Relaxed structures: Pnma Sb2Se3(100) on Pnnm FeP2(101)

2 cells of Sb2Se3(100) on 3 of FeP2(101), with [010] along [11-1]; the film is strained by +2.4% and −0.5% in the plane and −0.6% along its normal. The learned potential PET-MAD placed the film on the substrate, for up to three pairs of terminations. DFT then relaxed up to 6 Å on each side of the interface, with the rest of the substrate held and the rest of the film rigid, and the same atoms of each slab alone.

The interface (60 Fe, 120 P, 32 Sb and 48 Se atoms), relaxed in r2SCAN+rVV10:
260
Lattice="5.6158 5.6211 0 -11.2316 5.6211 0 0 0 60.48" pbc="T T F"
P -5.832 3.595 6.974
P -0.217 3.595 6.974
P -8.643 4.847 6.972
P -3.027 4.847 6.972
P 2.589 4.847 6.972
P -5.832 9.216 6.974
Fe -2.224 2.865 7.319
Fe -10.648 5.574 7.316
Fe -5.032 5.574 7.316
Fe 0.584 5.574 7.316
Fe -7.84 8.486 7.319
Fe -2.224 8.486 7.319
P -1.471 0.76 7.456
P 1.336 2.056 7.456
P -7.087 6.381 7.456
P -1.471 6.381 7.456
P -4.28 7.677 7.456
P 1.336 7.677 7.456
P -1.505 3.536 9.213
P -4.311 4.899 9.211
P 1.305 4.899 9.211
P -7.121 9.157 9.213
P -1.505 9.157 9.213
P -4.311 10.521 9.211
Fe -3.586 2.805 9.62
Fe 2.03 2.805 9.62
Fe -6.391 5.629 9.621
Fe -0.775 5.629 9.621
Fe 4.841 5.629 9.621
Fe -3.586 8.426 9.62
P -0.017 2.064 10.001
P -8.439 6.369 10
P -2.823 6.369 10
P 2.793 6.369 10
P -5.633 7.685 10.001
P -0.017 7.685 10.001
P -2.808 3.545 11.559
P 2.808 3.545 11.559
P -5.616 4.886 11.559
P 0 4.886 11.559
P -2.808 9.166 11.559
P -5.616 10.508 11.559
Fe -4.88 2.811 11.964
Fe 0.736 2.811 11.964
Fe -7.688 5.621 11.964
Fe -2.072 5.621 11.964
Fe 3.544 5.621 11.964
Fe -4.88 8.432 11.964
P -1.337 2.076 12.37
P -9.76 6.356 12.37
P -4.144 6.356 12.37
P 1.471 6.356 12.37
P -6.952 7.697 12.37
P -1.337 7.697 12.37
P -4.117 3.545 13.933
P 1.499 3.545 13.933
P -6.924 4.886 13.933
P -1.309 4.886 13.933
P 4.307 4.886 13.933
P -4.117 9.166 13.933
Fe -0.573 2.811 14.338
Fe -8.997 5.621 14.338
Fe -3.381 5.621 14.338
Fe 2.235 5.621 14.338
Fe -6.189 8.432 14.338
Fe -0.573 8.432 14.338
P 0.163 0.735 14.744
P -2.645 2.076 14.744
P -5.453 6.356 14.744
P 0.163 6.356 14.744
P -8.261 7.697 14.744
P -2.645 7.697 14.744
P -5.425 3.545 16.307
P 0.191 3.545 16.307
P -8.233 4.886 16.307
P -2.617 4.886 16.307
P 2.999 4.886 16.307
P -5.425 9.166 16.307
Fe -1.881 2.811 16.712
Fe -10.305 5.621 16.712
Fe -4.689 5.621 16.712
Fe 0.927 5.621 16.712
Fe -7.497 8.432 16.712
Fe -1.881 8.432 16.712
P -1.146 0.735 17.118
P -3.954 2.076 17.118
P 1.662 2.076 17.118
P -6.761 6.356 17.118
P -1.146 6.356 17.118
P -3.954 7.697 17.118
P -6.733 3.545 18.681
P -1.118 3.545 18.681
P -9.541 4.886 18.681
P -3.926 4.886 18.681
P 1.69 4.886 18.681
P -6.733 9.166 18.681
Fe -3.19 2.811 19.086
Fe 2.426 2.811 19.086
Fe -5.998 5.621 19.086
Fe -0.382 5.621 19.086
Fe 5.234 5.621 19.086
Fe -3.19 8.432 19.086
P 0.354 2.076 19.492
P -8.07 6.356 19.492
P -2.454 6.356 19.492
P 3.162 6.356 19.492
P -5.262 7.697 19.492
P 0.354 7.697 19.492
P -2.426 3.545 21.055
P 3.19 3.545 21.055
P -5.234 4.886 21.055
P 0.382 4.886 21.055
P -2.426 9.166 21.055
P -5.234 10.508 21.055
Fe -4.498 2.811 21.46
Fe 1.118 2.811 21.46
Fe -7.306 5.621 21.46
Fe -1.69 5.621 21.46
Fe 3.925 5.621 21.46
Fe -4.498 8.432 21.46
P -0.955 2.076 21.866
P -9.378 6.356 21.866
P -3.763 6.356 21.866
P 1.853 6.356 21.866
P -6.57 7.697 21.866
P -0.955 7.697 21.866
P -3.735 3.545 23.429
P 1.881 3.545 23.429
P -6.543 4.886 23.429
P -0.927 4.886 23.429
P 4.689 4.886 23.429
P -3.735 9.166 23.429
Fe -0.191 2.811 23.834
Fe -8.615 5.621 23.834
Fe -2.999 5.621 23.834
Fe 2.617 5.621 23.834
Fe -5.807 8.432 23.834
Fe -0.191 8.432 23.834
P 0.551 0.737 24.236
P -2.26 2.079 24.247
P -5.061 6.35 24.245
P 0.551 6.353 24.25
P -7.868 7.699 24.232
P -2.255 7.699 24.245
P -5.043 3.547 25.808
P 0.558 3.557 25.805
P -7.849 4.878 25.786
P -2.238 4.886 25.809
P 3.369 4.887 25.818
P -5.043 9.165 25.799
Fe -1.493 2.818 26.209
Fe -9.922 5.618 26.217
Fe -4.289 5.611 26.207
Fe 1.319 5.604 26.216
Fe -7.112 8.443 26.22
Fe -1.484 8.446 26.205
P -0.769 0.744 26.599
P -3.579 2.064 26.609
P 2.043 2.08 26.58
P -6.365 6.357 26.57
P -0.763 6.373 26.603
P -3.554 7.682 26.584
P -9.223 4.823 28.202
P -6.404 9.2 28.234
P -6.427 3.56 28.327
P -0.845 3.604 28.268
P -3.627 4.867 28.345
P 1.987 4.872 28.307
Fe -2.876 2.76 28.522
Fe -5.675 5.662 28.493
Fe -0.062 5.688 28.52
Fe -2.864 8.372 28.505
Fe -0.026 0.07 28.593
Fe -8.451 8.381 28.575
P 0.724 2.107 28.794
P -7.688 6.312 28.793
P -2.074 6.393 28.911
P 3.517 6.403 28.919
P -4.882 7.656 28.885
P 0.729 7.675 28.906
Se -7.934 8.35 30.908
Se -5.143 10.985 30.878
Se -0.191 3.322 31.396
Se 2.582 6.249 31.405
Sb -8.054 5.612 31.458
Sb -5.217 8.349 31.5
Se -5.268 5.555 32.434
Se -2.436 8.344 32.447
Sb -0.924 1.237 32.901
Sb 1.903 4.01 32.905
Sb -5.103 2.637 33.392
Sb -2.295 5.444 33.368
Se -8.789 6.302 33.943
Se -5.964 9.082 33.976
Se -2.608 2.923 34.495
Se 0.178 5.762 34.458
Sb -6.117 6.365 34.844
Sb -3.269 9.141 34.857
Se -6.081 3.587 35.594
Se -3.285 6.387 35.573
Se -0.534 0.871 36.554
Se 2.274 3.682 36.554
Sb -0.406 3.571 37.346
Sb 2.402 6.381 37.346
Se -8.225 5.768 37.544
Se -5.418 8.578 37.544
Se -3.195 3.54 38.409
Se -0.387 6.35 38.409
Sb -10.622 5.352 38.673
Sb -7.814 8.162 38.673
Sb -6.285 3.837 39.45
Sb -3.477 6.647 39.45
Se 0.344 2.82 39.717
Se 3.152 5.631 39.717
Se -5.854 6.219 40.592
Se -3.047 9.029 40.592
Sb -2.459 2.794 40.788
Sb 0.349 5.604 40.788
Se -5.135 2.688 41.571
Se -2.327 5.499 41.571
Se -10.738 5.491 42.518
Se -7.93 8.301 42.518
Sb -8.066 5.596 43.313
Sb -5.258 8.407 43.313
Se -0.241 3.405 43.499
Se 2.567 6.216 43.499
Se -5.269 5.623 44.376
Se -2.462 8.433 44.376
Sb -0.658 1.014 44.631
Sb 2.15 3.824 44.631
Sb -4.992 2.527 45.418
Sb -2.184 5.338 45.418
Se -8.812 6.348 45.686
Se -6.004 9.159 45.686
Se -2.612 2.954 46.554
Se 0.196 5.765 46.554
Sb -6.02 6.365 46.75
Sb -3.212 9.176 46.75
Se -6.141 3.67 47.538
Se -3.333 6.48 47.538
Se -0.534 0.871 48.474
Se 2.274 3.682 48.474
Sb -0.443 3.571 49.299
Sb 2.365 6.381 49.299
Se -8.219 5.755 49.536
Se -5.411 8.565 49.536
Se -3.19 3.534 50.338
Se -0.382 6.345 50.338
Sb -10.674 5.395 50.603
Sb -7.866 8.206 50.603
Se 0.359 2.792 51.629
Sb -6.452 3.989 51.558
Se 3.167 5.602 51.629
Sb -3.644 6.8 51.558
Sb -2.519 2.854 52.718
Sb 0.289 5.665 52.718
Se -5.932 6.28 52.785
Se -3.124 9.091 52.785
Se -5.144 2.682 53.563
Se -2.336 5.493 53.563

The strained slab of Pnma Sb2Se3(100) alone (32 Sb and 48 Se atoms), relaxed in r2SCAN+rVV10:
80
Lattice="5.6158 5.6211 0 -11.2316 5.6211 0 0 0 36" pbc="T T F"
Se -10.758 5.474 6.539
Se -7.95 8.285 6.537
Se -0.292 3.431 7.295
Se 2.516 6.242 7.295
Sb -8.126 5.65 7.359
Sb -5.316 8.457 7.361
Se -5.256 5.592 8.437
Se -2.45 8.404 8.436
Sb -0.827 1.157 8.546
Sb 1.981 3.968 8.546
Sb -5.031 2.555 9.438
Sb -2.224 5.368 9.438
Se -8.779 6.303 9.75
Se -5.97 9.114 9.75
Se -2.584 2.919 10.507
Se 0.225 5.729 10.507
Sb -6.021 6.345 10.785
Sb -3.216 9.158 10.783
Se -6.097 3.624 11.586
Se -3.289 6.434 11.587
Se -0.515 0.863 12.485
Se 2.293 3.674 12.485
Sb -0.388 3.563 13.277
Sb 2.42 6.373 13.277
Se -8.207 5.76 13.475
Se -5.399 8.57 13.475
Se -3.176 3.532 14.34
Se -0.368 6.342 14.34
Sb -10.604 5.344 14.603
Sb -7.796 8.154 14.603
Sb -6.267 3.829 15.38
Sb -3.459 6.639 15.38
Se 0.362 2.812 15.647
Se 3.17 5.623 15.647
Se -5.836 6.211 16.523
Se -3.028 9.021 16.523
Sb -2.441 2.786 16.719
Sb 0.367 5.596 16.719
Se -5.117 2.68 17.501
Se -2.309 5.491 17.501
Se -10.72 5.483 18.448
Se -7.912 8.293 18.448
Sb -8.048 5.588 19.244
Sb -5.24 8.399 19.244
Se -0.223 3.397 19.43
Se 2.585 6.208 19.43
Se -5.251 5.615 20.307
Se -2.443 8.425 20.307
Sb -0.64 1.006 20.561
Sb 2.168 3.816 20.561
Sb -4.974 2.519 21.349
Sb -2.166 5.33 21.349
Se -8.794 6.34 21.617
Se -5.986 9.151 21.617
Se -2.594 2.946 22.484
Se 0.214 5.757 22.484
Sb -6.002 6.357 22.681
Sb -3.194 9.168 22.681
Se -6.123 3.662 23.469
Se -3.315 6.472 23.469
Se -0.515 0.863 24.404
Se 2.293 3.674 24.404
Sb -0.424 3.563 25.229
Sb 2.384 6.373 25.229
Se -8.201 5.747 25.466
Se -5.393 8.557 25.466
Se -3.172 3.526 26.269
Se -0.364 6.337 26.269
Sb -10.656 5.387 26.533
Sb -7.848 8.198 26.533
Sb -6.433 3.981 27.488
Sb -3.625 6.792 27.488
Se 0.377 2.784 27.559
Se 3.185 5.594 27.559
Sb -2.501 2.846 28.648
Sb 0.307 5.657 28.648
Se -5.914 6.272 28.715
Se -3.106 9.083 28.715
Se -5.126 2.674 29.494
Se -2.318 5.485 29.494
